Relaxed structures from a DFT study of a proton bound to O at the head-to-tail 90° domain wall on (101) in tetragonal PbTiO3

They can include metastable forms and reference structures, such as a clean host or a free molecule. Learned potentials proposed many of the starting structures, and made any amorphous part.

The defect with the wall at one place (HO156Pb52Ti52, charge +1), relaxed in r2SCAN+rVV10:
261
Lattice="5.7218 7.7498 0 -5.7218 7.7498 0 3.3436 -0.0001 37.0891" pbc="T T T"
O -4.193 5.811 0.412
O 1.529 5.812 0.412
O -4.193 9.686 0.412
O 1.529 9.686 0.412
O -1.323 1.937 0.471
O -1.323 5.812 0.471
O -1.323 9.686 0.471
O -1.323 13.561 0.471
O 0.128 3.874 1.837
O 0.128 7.749 1.836
O 5.85 7.749 1.836
O 0.128 11.624 1.836
Ti -0.06 1.937 2.091
Ti -0.06 5.812 2.091
Ti -0.06 9.687 2.091
Ti -0.059 13.561 2.09
Pb 2.706 3.874 2.216
Pb -3.016 7.749 2.216
Pb 2.705 7.749 2.216
Pb 2.706 11.624 2.216
O 1.479 1.937 3.269
O -1.382 5.812 3.286
O 1.479 5.812 3.27
O 4.341 5.812 3.285
O -1.381 9.687 3.286
O 1.479 9.686 3.269
O 4.341 9.686 3.286
O 1.48 13.561 3.269
O 2.796 3.874 4.687
O -2.925 7.749 4.687
O 2.796 7.749 4.687
O 2.796 11.624 4.687
Ti -3.178 5.811 4.946
Ti 2.542 5.812 4.946
Ti -3.178 9.687 4.946
Ti 2.543 9.686 4.946
Pb -0.433 3.874 5.054
Pb -0.434 7.749 5.054
Pb 5.288 7.75 5.051
Pb -0.434 11.623 5.051
O 1.236 1.936 6.131
O -1.617 5.811 6.126
O 1.237 5.811 6.132
O 4.104 5.812 6.125
O -1.618 9.686 6.126
O 1.236 9.687 6.131
O 4.104 9.687 6.126
O 1.237 13.561 6.129
O 5.41 7.749 7.548
O -0.312 11.624 7.548
O -0.311 3.873 7.551
O -0.311 7.749 7.551
Ti -0.577 1.935 7.799
Ti -0.576 5.811 7.801
Ti -0.577 9.688 7.799
Ti -0.58 13.561 7.796
Pb 2.165 3.877 7.911
Pb 2.165 7.745 7.911
Pb -3.556 7.75 7.9
Pb 2.166 11.622 7.9
O 0.999 1.936 8.973
O -1.876 5.811 8.993
O 0.999 5.811 8.976
O 3.845 5.812 8.991
O -1.877 9.683 8.993
O 0.999 9.687 8.973
O 3.845 9.69 8.993
O 0.998 13.561 8.97
O 2.294 3.872 10.408
O -3.423 7.746 10.398
O 2.294 7.751 10.408
O 2.299 11.626 10.399
Ti 2.041 1.93 10.643
Ti 2.04 9.692 10.643
Ti 2.027 13.561 10.635
Pb -0.946 3.861 10.747
Ti 2.033 5.811 10.658
Pb -0.946 7.762 10.747
Pb 4.772 7.739 10.768
Pb -0.95 11.633 10.768
O 0.729 1.941 11.834
O -2.122 5.811 11.84
O 0.723 5.811 11.842
O 3.599 5.811 11.839
O -2.119 9.679 11.836
O 0.729 9.681 11.835
O 3.603 9.692 11.836
O 0.722 13.561 11.824
O -0.796 3.88 13.253
O -0.796 7.742 13.254
O 4.895 7.749 13.251
O -0.827 11.622 13.251
Pb 1.709 3.809 13.534
Ti -1.07 5.811 13.467
Ti 4.67 5.811 13.531
Pb 1.709 7.813 13.534
Ti -1.036 9.687 13.513
Ti 4.686 9.684 13.512
Pb -4.028 7.736 13.597
Pb 1.694 11.636 13.597
O 0.511 1.928 14.651
O -2.368 5.811 14.694
O 0.528 5.811 14.666
O 3.352 5.811 14.736
O -2.37 9.676 14.712
O 0.511 9.694 14.651
O 3.352 9.696 14.712
O 0.504 13.561 14.66
O 1.856 3.867 16.044
O 1.856 7.754 16.044
Ti 1.738 5.811 16.133
O -3.864 7.748 16.07
O 1.859 11.623 16.07
Ti 1.916 1.954 16.316
Ti 1.916 9.667 16.316
Ti 1.916 13.56 16.331
Pb -0.973 3.832 16.458
Pb -0.973 7.788 16.458
Pb 4.835 7.761 16.457
Pb -0.888 11.61 16.457
O 3.33 5.811 17.45
O 0.432 1.946 17.499
O -2.407 5.811 17.495
O 0.474 5.81 17.493
O -2.416 9.684 17.505
O 0.432 9.676 17.499
O 3.306 9.687 17.505
O 0.446 13.56 17.522
H 2.852 5.807 18.29
O -0.915 3.874 18.9
O -0.914 7.747 18.9
O 4.83 7.749 18.913
O -0.892 11.622 18.914
Ti -0.673 5.81 19.176
Ti 5.071 5.81 19.217
Ti -0.696 9.705 19.176
Ti 5.025 9.665 19.176
Pb -3.419 7.718 19.306
Pb 2.302 11.652 19.306
Pb 2.202 3.698 19.366
Pb 2.203 7.92 19.365
O 0.637 1.951 20.344
O 3.464 5.811 20.289
O 0.637 9.67 20.344
O -2.235 5.811 20.352
O 0.624 5.81 20.363
O -2.241 9.679 20.357
O 3.481 9.692 20.357
O 0.645 13.56 20.402
O 2.17 3.86 21.763
O -3.542 7.748 21.786
O 2.17 7.761 21.762
O 2.18 11.623 21.785
Ti 2.412 5.81 22.001
Ti 2.413 1.915 22.086
Ti 2.412 9.706 22.086
Ti 2.416 13.56 22.061
Pb -0.337 3.883 22.193
Pb -0.338 7.737 22.193
Pb 5.378 7.742 22.198
Pb -0.344 11.628 22.198
O 0.861 1.934 23.227
O -1.986 5.81 23.226
O 0.862 5.81 23.205
O 3.729 5.811 23.17
O -1.986 9.685 23.241
O 0.861 9.687 23.227
O 3.735 9.686 23.24
O 0.861 13.56 23.228
O -0.443 3.873 24.645
O -0.443 7.748 24.645
O 5.272 7.745 24.642
O -0.449 11.626 24.642
Ti -0.197 5.81 24.918
Ti 5.527 5.811 24.93
Ti -0.206 9.686 24.93
Ti 5.516 9.685 24.93
Pb 2.768 3.879 25.051
Pb -2.948 7.744 25.063
Pb 2.768 7.742 25.05
Pb 2.774 11.627 25.062
O 1.11 1.933 26.097
O -1.756 5.81 26.089
O 1.116 5.81 26.088
O 3.957 5.811 26.077
O -1.761 9.686 26.09
O 1.11 9.688 26.097
O 3.96 9.685 26.09
O 1.114 13.561 26.101
O 2.655 3.874 27.509
O -3.063 7.748 27.516
O 2.655 7.747 27.508
O 2.659 11.623 27.516
Ti 2.902 1.938 27.791
Ti 2.901 5.811 27.787
Ti 2.902 9.684 27.791
Ti 2.905 13.561 27.793
Pb 0.155 3.873 27.916
Pb 0.155 7.748 27.916
Pb 5.878 7.749 27.92
Pb 0.156 11.622 27.92
O 1.341 1.937 28.955
O -1.505 5.811 28.964
O 1.342 5.811 28.952
O 4.215 5.811 28.956
O -1.507 9.689 28.962
O 1.341 9.684 28.955
O 4.214 9.683 28.962
O 1.344 13.561 28.957
O 0.035 3.874 30.379
O 0.035 7.748 30.379
O 5.758 7.748 30.38
O 0.036 11.624 30.38
Ti 0.282 5.811 30.652
Ti 6.006 5.811 30.654
Ti 0.282 9.685 30.653
Ti 6.004 9.687 30.653
Pb 3.261 3.874 30.774
Pb -2.461 7.749 30.774
Pb 3.261 7.748 30.774
Pb 3.261 11.623 30.774
O 1.595 1.937 31.826
O -1.28 5.811 31.819
O 1.595 5.811 31.825
O 4.441 5.811 31.818
O -1.281 9.686 31.819
O 1.595 9.685 31.826
O 4.441 9.686 31.819
O 1.596 13.561 31.828
O 3.132 3.874 33.242
O -2.589 7.749 33.243
O 3.132 7.749 33.242
O 3.132 11.623 33.242
Ti 3.37 1.936 33.512
Ti 3.37 5.811 33.511
Ti 3.37 9.686 33.512
Ti 3.37 13.561 33.512
Pb 0.634 3.874 33.624
Pb 0.634 7.748 33.624
Pb 6.356 7.749 33.624
Pb 0.634 11.623 33.624
O 1.81 1.937 34.676
O -1.036 5.811 34.692
O 1.81 5.811 34.675
O 4.686 5.811 34.692
O -1.035 9.686 34.692
O 1.81 9.686 34.676
O 4.686 9.686 34.692
O 1.81 13.561 34.676
O 0.484 3.874 36.086
O 0.484 7.749 36.086
O 6.206 7.749 36.086
O 0.484 11.624 36.086
Pb 3.642 3.874 36.449
Ti 0.662 5.811 36.365
Ti 6.384 5.811 36.365
Pb -2.08 7.749 36.449
Pb 3.642 7.749 36.449
Ti 0.662 9.686 36.365
Ti 6.384 9.687 36.365
Pb 3.642 11.624 36.449

The defect with the wall at one place (HO156Pb52Ti52, charge +1), relaxed in r2SCAN+rVV10:
261
Lattice="5.7218 7.7498 0 -5.7218 7.7498 0 3.1135 -0.0001 37.0891" pbc="T T T"
O 1.306 1.937 0.409
O 1.306 5.811 0.409
O 1.306 9.686 0.409
O 1.306 13.561 0.409
O -1.547 5.811 0.468
O 4.175 5.811 0.468
O -1.547 9.687 0.468
O 4.175 9.687 0.468
O -0.095 3.874 1.833
O -0.095 7.749 1.833
O 5.627 7.749 1.833
O -0.095 11.624 1.833
Ti -0.283 1.937 2.085
Ti -0.284 5.812 2.085
Ti -0.283 9.687 2.085
Ti -0.283 13.561 2.085
Pb 2.482 3.874 2.209
Pb -3.239 7.75 2.209
Pb 2.482 7.749 2.209
Pb 2.483 11.624 2.209
O 1.256 1.937 3.266
O -1.605 5.812 3.281
O 1.255 5.812 3.266
O 4.118 5.811 3.281
O -1.604 9.688 3.281
O 1.256 9.686 3.265
O 4.118 9.686 3.281
O 1.257 13.562 3.264
O 2.575 3.875 4.683
O -3.146 7.75 4.683
O 2.576 7.749 4.683
O 2.576 11.624 4.682
Ti -3.399 5.812 4.939
Ti 2.32 5.812 4.941
Ti -3.4 9.687 4.941
Ti 2.322 9.686 4.941
Pb -0.656 3.874 5.044
Pb -0.656 7.75 5.045
Pb 5.065 7.749 5.042
Pb -0.657 11.624 5.042
O 1.017 1.936 6.127
O -1.836 5.812 6.118
O 1.016 5.812 6.127
O 3.883 5.812 6.121
O -1.838 9.687 6.12
O 1.017 9.688 6.127
O 3.885 9.687 6.12
O 1.017 13.561 6.125
O -0.527 3.873 7.545
O 5.195 7.749 7.543
O -0.527 7.75 7.545
O -0.527 11.624 7.544
Ti -0.792 5.812 7.79
Ti 4.926 5.812 7.79
Ti -0.794 9.689 7.791
Ti 4.929 9.685 7.791
Pb 1.948 3.877 7.903
Pb 1.948 7.747 7.904
Pb -3.773 7.751 7.892
Pb 1.948 11.622 7.892
O 0.782 1.938 8.969
O -2.091 5.811 8.982
O 0.783 5.812 8.97
O 3.633 5.812 8.989
O -2.092 9.686 8.986
O 0.782 9.685 8.97
O 3.63 9.687 8.986
O 0.782 13.562 8.964
O 2.083 3.874 10.403
O -3.635 7.749 10.393
O 2.083 7.749 10.403
O 2.086 11.624 10.394
Ti 1.822 1.932 10.638
Ti 1.822 9.691 10.638
Ti 1.811 13.561 10.628
Pb -1.161 3.861 10.732
Ti 1.816 5.811 10.65
Pb -1.161 7.761 10.732
Pb 4.556 7.737 10.762
Pb -1.166 11.636 10.762
O 0.519 1.939 11.834
O -2.333 5.811 11.814
O 0.507 5.811 11.831
O 3.384 5.811 11.845
O -2.33 9.688 11.828
O 0.519 9.684 11.834
O 3.392 9.685 11.829
O 0.515 13.561 11.824
O -1.015 3.875 13.245
O -1.015 7.747 13.244
O 4.689 7.746 13.261
O -1.032 11.626 13.261
Ti -1.304 5.811 13.448
Ti 4.431 5.811 13.531
Ti -1.269 9.683 13.495
Ti 4.452 9.689 13.495
Pb 1.474 3.817 13.551
Pb -4.265 7.732 13.603
Pb 1.474 7.804 13.551
Pb 1.457 11.639 13.604
O 0.301 1.935 14.667
O -2.59 5.811 14.666
O 0.283 5.811 14.655
O 3.131 5.811 14.738
O -2.579 9.688 14.695
O 0.301 9.686 14.666
O 3.143 9.683 14.695
O 0.291 13.561 14.677
O 1.634 3.878 16.059
O 1.635 7.743 16.059
O -4.1 7.752 16.081
O 1.621 11.619 16.081
Ti 1.361 5.81 16.182
Ti 1.472 1.947 16.336
Ti 1.473 9.673 16.336
Pb -1.519 7.746 16.44
Pb 4.25 7.815 16.438
Pb -1.47 11.554 16.438
Pb 4.203 11.624 16.44
Ti 1.458 13.56 16.354
O 0.098 1.947 17.53
O -2.751 5.811 17.483
O 0.127 5.81 17.51
O 2.99 5.81 17.488
O -2.746 9.695 17.496
O 0.098 9.673 17.53
O 2.975 9.676 17.495
O 0.105 13.56 17.564
H 2.488 5.811 18.317
O 4.429 3.871 18.925
O -1.323 7.745 18.907
O 4.429 7.749 18.925
O 4.399 11.625 18.908
Ti -1.099 5.81 19.173
Ti 4.657 5.81 19.223
Ti -1.131 9.706 19.176
Ti 4.591 9.664 19.176
Pb -3.847 7.716 19.318
Pb 1.874 11.653 19.318
Pb 1.756 3.697 19.376
Pb 1.755 7.923 19.376
O 3.049 5.81 20.298
O 3.058 1.929 20.362
O 0.202 5.81 20.367
O 5.95 5.81 20.417
O 0.21 9.663 20.351
O 3.058 9.692 20.361
O 5.932 9.707 20.351
O 3.065 13.56 20.356
O 1.744 3.86 21.768
O 7.477 7.748 21.788
O 1.744 7.76 21.767
O 1.755 11.622 21.788
Ti 1.99 5.81 22.003
Ti 1.986 1.916 22.09
Ti 1.986 9.705 22.09
Ti 1.989 13.56 22.065
Pb -0.763 3.884 22.192
Pb -0.763 7.736 22.193
Pb 4.953 7.744 22.197
Pb -0.769 11.626 22.197
O 3.31 1.935 23.245
O 0.436 5.81 23.21
O 3.303 5.81 23.176
O 6.158 5.81 23.234
O 0.436 9.687 23.233
O 3.309 9.685 23.244
O 6.158 9.683 23.232
O 3.31 13.56 23.23
O 4.844 3.876 24.646
O -0.872 7.748 24.65
O 4.844 7.745 24.646
O 4.85 11.622 24.65
Ti -0.625 5.81 24.918
Ti 5.097 5.81 24.931
Ti -0.635 9.686 24.932
Ti 5.087 9.685 24.932
Pb 2.339 3.88 25.053
Pb -3.377 7.743 25.065
Pb 2.339 7.742 25.053
Pb 2.345 11.627 25.064
O 3.53 1.936 26.094
O 0.686 5.811 26.092
O 3.526 5.811 26.081
O 6.405 5.811 26.106
O 0.679 9.688 26.102
O 3.53 9.685 26.094
O 6.401 9.683 26.102
O 3.534 13.56 26.092
O 2.221 3.874 27.511
O 2.221 7.747 27.511
O 7.946 7.748 27.519
O 2.224 11.623 27.518
Ti 2.466 1.938 27.791
Ti 2.465 5.811 27.788
Ti 2.466 9.684 27.791
Ti 2.469 13.56 27.793
Pb -0.281 3.873 27.915
Pb -0.281 7.748 27.915
Pb 5.441 7.749 27.919
Pb -0.28 11.623 27.919
O 3.778 1.939 28.965
O 0.905 5.811 28.954
O 3.779 5.811 28.959
O 6.63 5.811 28.96
O 0.904 9.684 28.957
O 3.778 9.683 28.965
O 6.627 9.687 28.957
O 3.78 13.56 28.967
O 5.317 3.874 30.381
O -0.406 7.748 30.379
O 5.317 7.748 30.381
O 5.316 11.623 30.379
Ti -0.161 5.811 30.65
Ti 5.564 5.811 30.652
Ti -0.16 9.685 30.651
Ti 5.562 9.687 30.651
Pb 2.818 3.874 30.772
Pb -2.904 7.749 30.772
Pb 2.818 7.748 30.772
Pb 2.818 11.623 30.772
O 3.998 1.936 31.819
O 1.152 5.811 31.826
O 3.998 5.811 31.818
O 6.875 5.811 31.828
O 1.152 9.685 31.827
O 3.998 9.686 31.819
O 6.874 9.687 31.827
O 3.998 13.561 31.819
O 2.685 3.874 33.241
O 2.685 7.748 33.241
O 8.406 7.749 33.241
O 2.684 11.623 33.241
Ti 2.921 1.936 33.508
Ti 2.922 5.811 33.508
Ti 2.921 9.686 33.508
Ti 2.921 13.561 33.508
Pb 0.185 3.874 33.62
Pb 0.185 7.748 33.62
Pb 5.907 7.749 33.62
Pb 0.185 11.623 33.62
O 4.236 1.936 34.692
O 1.36 5.811 34.674
O 4.237 5.811 34.691
O 7.082 5.811 34.674
O 1.36 9.686 34.674
O 4.236 9.686 34.692
O 7.082 9.686 34.674
O 4.236 13.561 34.691
O 5.753 3.874 36.083
O 0.031 7.749 36.084
O 5.753 7.749 36.083
O 5.753 11.624 36.083
Pb 3.189 3.874 36.443
Ti 0.209 5.811 36.361
Ti 5.931 5.811 36.361
Pb -2.532 7.749 36.443
Pb 3.19 7.749 36.443
Ti 0.209 9.686 36.361
Ti 5.931 9.686 36.361
Pb 3.19 11.624 36.443

The defect with the wall at one place (HO156Pb52Ti52, charge +1), relaxed in r2SCAN+rVV10:
261
Lattice="5.7218 7.7498 0 -5.7218 7.7498 0 2.8701 -0.0001 37.0891" pbc="T T T"
O 1.319 1.936 0.406
O 1.319 5.811 0.406
O 1.319 9.686 0.406
O 1.319 13.561 0.406
O -1.533 5.811 0.465
O 4.189 5.811 0.465
O -1.533 9.686 0.465
O 4.189 9.686 0.465
O -0.083 3.874 1.831
O -0.083 7.749 1.831
O 5.639 7.749 1.831
O -0.082 11.624 1.831
Ti -0.27 1.936 2.084
Ti -0.271 5.811 2.084
Ti -0.27 9.687 2.084
Ti -0.27 13.561 2.084
Pb 2.495 3.874 2.211
Pb -3.226 7.749 2.21
Pb 2.495 7.748 2.211
Pb 2.496 11.623 2.21
O 1.268 1.937 3.264
O -1.593 5.811 3.279
O 1.268 5.811 3.265
O 4.13 5.811 3.28
O -1.592 9.687 3.28
O 1.268 9.686 3.264
O 4.13 9.685 3.28
O 1.269 13.561 3.264
O 2.586 3.874 4.682
O -3.135 7.749 4.681
O 2.586 7.748 4.682
O 2.587 11.623 4.681
Ti -3.388 5.811 4.94
Ti 2.331 5.811 4.942
Ti -3.389 9.686 4.941
Ti 2.333 9.686 4.941
Pb -0.643 3.873 5.047
Pb -0.643 7.75 5.047
Pb 5.078 7.748 5.046
Pb -0.644 11.624 5.046
O 1.027 1.935 6.127
O -1.825 5.811 6.117
O 1.026 5.811 6.127
O 3.893 5.811 6.122
O -1.827 9.687 6.12
O 1.028 9.688 6.127
O 3.895 9.685 6.12
O 1.028 13.561 6.125
O -0.519 3.872 7.545
O -0.519 7.75 7.545
O 5.203 7.748 7.545
O -0.519 11.624 7.545
Ti -0.785 1.934 7.793
Ti -0.783 5.811 7.79
Ti -0.785 9.688 7.793
Ti -0.788 13.561 7.793
Pb 1.958 3.875 7.907
Pb -3.764 7.75 7.898
Pb 1.958 7.748 7.908
Pb 1.958 11.622 7.898
O 0.788 1.937 8.972
O -2.083 5.811 8.98
O 0.79 5.811 8.97
O 3.64 5.811 8.992
O -2.084 9.686 8.986
O 0.788 9.685 8.973
O 3.637 9.686 8.986
O 0.788 13.561 8.968
O 2.088 3.873 10.404
O -3.63 7.749 10.396
O 2.088 7.749 10.404
O 2.092 11.623 10.396
Ti 1.825 1.932 10.642
Ti 1.825 9.69 10.642
Ti 1.816 13.561 10.633
Pb -1.155 3.863 10.737
Ti 1.82 5.811 10.65
Pb -1.154 7.759 10.737
Pb 4.562 7.737 10.768
Pb -1.16 11.635 10.768
O 0.525 1.937 11.839
O -2.327 5.811 11.811
O 0.511 5.811 11.829
O 3.387 5.811 11.849
O -2.325 9.691 11.83
O 0.525 9.685 11.839
O 3.396 9.681 11.83
O 0.524 13.561 11.833
O -1.017 3.873 13.244
O -1.017 7.749 13.244
O 4.694 7.745 13.268
O -1.028 11.627 13.268
Ti -1.311 5.811 13.454
Ti 4.421 5.811 13.535
Ti -1.279 9.682 13.496
Ti 4.442 9.689 13.497
Pb 1.463 3.825 13.565
Pb -4.273 7.73 13.618
Pb 1.464 7.797 13.565
Pb 1.449 11.642 13.618
O 0.274 5.811 14.65
O 0.296 1.936 14.679
O -2.597 5.811 14.663
O 3.127 5.811 14.74
O -2.582 9.692 14.695
O 0.296 9.685 14.679
O 3.14 9.679 14.695
O 0.284 13.561 14.695
O 1.616 3.88 16.078
O 1.616 7.741 16.078
O -4.122 7.752 16.106
O 1.6 11.619 16.106
Ti 1.296 5.811 16.211
Ti 1.393 1.946 16.352
Pb 4.152 7.819 16.442
Ti 1.393 9.675 16.352
Pb -1.57 11.553 16.442
Ti 1.378 13.561 16.381
Pb -1.607 7.742 16.456
Pb 4.115 11.63 16.456
O 0.06 1.948 17.545
O -2.789 5.811 17.508
O 0.069 5.811 17.51
O 2.928 5.81 17.532
O -2.775 9.702 17.518
O 0.06 9.674 17.545
O 2.947 9.67 17.518
O 0.056 13.561 17.588
H 2.381 5.809 18.333
O 4.362 7.742 18.931
O -1.412 7.751 18.916
O -1.359 11.63 18.931
O 4.31 11.62 18.916
Ti -1.362 5.811 19.187
Ti 4.327 9.648 19.185
Ti -1.395 9.724 19.185
Ti 4.463 5.811 19.252
Pb -4.158 7.746 19.328
Pb 1.563 11.625 19.328
Pb 1.374 3.728 19.36
Pb 1.375 7.893 19.36
O 0.033 5.811 20.345
O 2.911 5.811 20.329
O 0.038 9.665 20.34
O 5.76 9.706 20.34
O 2.879 1.945 20.369
O 5.81 5.811 20.421
O 2.878 9.677 20.369
O 2.891 13.561 20.369
O 1.512 3.867 21.758
O 1.511 7.755 21.758
O 7.258 7.754 21.774
O 1.536 11.617 21.774
Ti 1.749 5.811 21.995
Ti 1.731 1.927 22.078
Ti 1.731 9.694 22.078
Ti 1.733 13.56 22.06
Pb -1.027 3.89 22.19
Pb -1.027 7.731 22.189
Pb 4.689 7.753 22.196
Pb -1.033 11.618 22.195
O 3.064 1.947 23.233
O 0.193 5.811 23.203
O 3.058 5.811 23.181
O 5.922 5.811 23.229
O 0.194 9.688 23.225
O 3.063 9.674 23.232
O 5.916 9.683 23.226
O 3.066 13.56 23.225
O 4.598 3.877 24.636
O -1.122 7.75 24.638
O 4.598 7.745 24.637
O 4.6 11.621 24.638
Ti -0.876 5.811 24.908
Ti 4.845 5.811 24.925
Ti -0.886 9.686 24.927
Ti 4.836 9.685 24.927
Pb 2.086 3.881 25.045
Pb 2.086 7.741 25.045
Pb -3.629 7.744 25.056
Pb 2.093 11.628 25.056
O 3.281 1.938 26.085
O 0.435 5.811 26.082
O 3.279 5.811 26.076
O 6.155 5.811 26.097
O 0.429 9.687 26.094
O 3.282 9.684 26.085
O 6.151 9.685 26.093
O 3.285 13.561 26.082
O 1.973 3.875 27.504
O 1.973 7.747 27.504
O 7.698 7.749 27.509
O 1.977 11.623 27.509
Ti 2.219 1.938 27.785
Ti 2.219 5.811 27.783
Ti 2.219 9.684 27.785
Ti 2.222 13.561 27.785
Pb -0.528 3.874 27.91
Pb -0.528 7.748 27.91
Pb 5.195 7.749 27.915
Pb -0.526 11.623 27.915
O 0.659 5.811 28.946
O 0.659 9.685 28.95
O 6.38 9.687 28.949
O 3.531 1.938 28.957
O 3.532 5.811 28.953
O 6.384 5.811 28.952
O 3.531 9.683 28.957
O 3.534 13.561 28.957
O 5.075 3.874 30.374
O -0.649 7.748 30.372
O 5.075 7.748 30.374
O 5.073 11.623 30.372
Ti -0.402 5.811 30.646
Ti 5.322 5.811 30.648
Ti -0.401 9.685 30.647
Ti 5.32 9.687 30.647
Pb 2.577 3.874 30.768
Pb -3.145 7.749 30.768
Pb 2.577 7.748 30.768
Pb 2.577 11.623 30.768
O 3.757 1.936 31.813
O 0.911 5.811 31.819
O 3.758 5.811 31.812
O 6.634 5.811 31.822
O 0.911 9.685 31.821
O 3.757 9.686 31.813
O 6.633 9.687 31.821
O 3.757 13.561 31.812
O 2.449 3.874 33.236
O 2.449 7.748 33.236
O 8.17 7.749 33.237
O 2.448 11.623 33.237
Ti 2.686 1.936 33.506
Ti 2.687 5.811 33.506
Ti 2.686 9.686 33.506
Ti 2.686 13.561 33.505
Pb -0.049 3.874 33.618
Pb -0.049 7.748 33.617
Pb 5.672 7.749 33.618
Pb -0.049 11.623 33.618
O 4.003 1.936 34.687
O 1.126 5.811 34.669
O 4.003 5.811 34.687
O 6.848 5.811 34.67
O 1.126 9.686 34.67
O 4.002 9.686 34.687
O 6.848 9.686 34.67
O 4.002 13.561 34.686
O 5.523 3.874 36.08
O -0.199 7.749 36.08
O 5.523 7.749 36.08
O 5.523 11.624 36.08
Pb 2.958 3.874 36.443
Ti -0.021 5.811 36.359
Ti 5.701 5.811 36.359
Pb -2.763 7.748 36.443
Pb 2.958 7.749 36.443
Ti -0.021 9.686 36.359
Ti 5.701 9.686 36.359
Pb 2.959 11.624 36.443
